Tetragonal LaAuZn2Ge from first principles

The starting structure is a guess, made by putting other elements into another crystal's structure, and relaxing or resizing it with learned potentials.

Method
Structure relaxed by r2SCAN in our DFT code. Relaxed separately: PBEsol (our DFT code) and the machine-learned potential PET-OMat-S.

Computing times, on virtual CPUs of a shared AMD EPYC server
Method | k-points | One run
r2SCAN (our DFT code) | 9×9×9 | 47 s on 1 CPU
r2SCAN (VASP) | 9×9×9 | not given
PBEsol (our DFT code) | 9×9×9 | 36 s on 1 CPU
r2SCAN+SOC (our DFT code) | 9×9×9 | 83 s on 2 CPUs
TM (VASP) | 9×9×9 | not given
HSE06 (our DFT code) | 9×9×9 | 95 s on 8 CPUs
PET-OMat-S | n/a | under 1 s on 1 CPU
One run is the wall time to compute the 5-atom cell from scratch, at fixed geometry with those k-points, plus any analysis of its bands, orbitals and charges, which differs between methods.

The density of states is a broadened average over interpolated bands, and can be 20% or more from the value at the Fermi level itself.

Structure
The crystal is tetragonal (I4mm). Its primitive cell in extended XYZ format, in Å:
5
Lattice="4.2692 0 0 0 4.2692 0 -2.1346 2.1346 5.5322" pbc="T T T"
Zn 0 2.135 2.631
Zn 2.135 4.269 2.631
Ge 2.135 2.135 1.123
La 0 4.269 0.008
Au 0 4.269 4.092

Properties
Property | r2SCAN | PBEsol | PET-OMat-S
Formation energy (eV/atom) | −0.647 | −0.601 | −0.601
Volume per atom (Å³) | 20.17 | 19.61 | 20.60
Bulk modulus (GPa) | n/a | 93 | 80
Density of states at E_F (states/eV per atom) | 0.39 | 0.41 | n/a
Shear modulus (GPa) | n/a | 38 | 33
Debye temperature from elasticity (K) | n/a | 252 | 238
Highest phonon at Γ (cm⁻¹) | n/a | 207 | 194

It has no band gap in r2SCAN. It has none in HSE06 either.

Stability
At 0 K, PBEsol finds no imaginary vibration at the zone centre.